Relaxed crystal structures

Ni9O10 (P-1), relaxed in r2SCAN+U+rVV10:
{"group": "P-1", "cell": {"a": 5.061, "b": 5.822, "c": 6.597, "alpha": 102.74, "beta": 98.18, "gamma": 106.9}, "sites": [["Ni", "1a", 0, 0, 0], ["Ni", "2i", 0.1974, 0.893, 0.3918], ["Ni", "2i", 0.2026, 0.4041, 0.3935], ["Ni", "2i", 0.3903, 0.7951, 0.7993], ["Ni", "2i", 0.4038, 0.3037, 0.8054], ["O", "2i", 0.1101, 0.9418, 0.7012], ["O", "2i", 0.1189, 0.4619, 0.6897], ["O", "2i", 0.3263, 0.8856, 0.1128], ["O", "2i", 0.3304, 0.3346, 0.1079], ["O", "2i", 0.4971, 0.246, 0.505]]}

Na2Ni3O5 (C2/m), relaxed in r2SCAN+U+rVV10:
{"group": "C2/m", "cell": {"a": 16.042, "b": 2.859, "c": 8.784, "beta": 105.9}, "sites": [["Na", "2a", 0, 0, 0], ["Na", "2c", 0, 0, 0.5], ["Na", "4i", 0.5957, 0, 0.2949], ["Ni", "4i", 0.6052, 0, 0.8052], ["Ni", "4i", 0.203, 0, 0.1015], ["Ni", "4i", 0.2027, 0, 0.6026], ["O", "4i", 0.6202, 0, 0.0464], ["O", "4i", 0.6222, 0, 0.5713], ["O", "4i", 0.0213, 0, 0.7593], ["O", "4i", 0.2155, 0, 0.3573], ["O", "4i", 0.2048, 0, 0.8522]]}

Na2Ni3O5 (P-1), relaxed in r2SCAN+U+rVV10:
{"group": "P-1", "cell": {"a": 8.112, "b": 5.738, "c": 8.788, "alpha": 90.03, "beta": 105.68, "gamma": 79.82}, "sites": [["Na", "1a", 0, 0, 0], ["Na", "1c", 0, 0.5, 0], ["Na", "1b", 0, 0, 0.5], ["Na", "1g", 0, 0.5, 0.5], ["Na", "2i", 0.1875, 0.2016, 0.2945], ["Na", "2i", 0.1926, 0.702, 0.2956], ["Ni", "2i", 0.4062, 0.899, 0.1004], ["Ni", "2i", 0.4057, 0.3978, 0.1027], ["Ni", "2i", 0.7882, 0.8032, 0.1944], ["Ni", "2i", 0.7901, 0.3006, 0.1949], ["Ni", "2i", 0.4056, 0.8994, 0.6017], ["Ni", "2i", 0.4053, 0.3981, 0.602], ["O", "2i", 0.2401, 0.1791, 0.0517], ["O", "2i", 0.2416, 0.7001, 0.0457], ["O", "2i", 0.5918, 0.0847, 0.1497], ["O", "2i", 0.5919, 0.6202, 0.1453], ["O", "2i", 0.9557, 0.9978, 0.2417], ["O", "2i", 0.9555, 0.5223, 0.2386], ["O", "2i", 0.2436, 0.1897, 0.568], ["O", "2i", 0.2445, 0.6885, 0.5756], ["O", "2i", 0.4304, 0.8916, 0.3592], ["O", "2i", 0.4309, 0.3927, 0.3545]]}
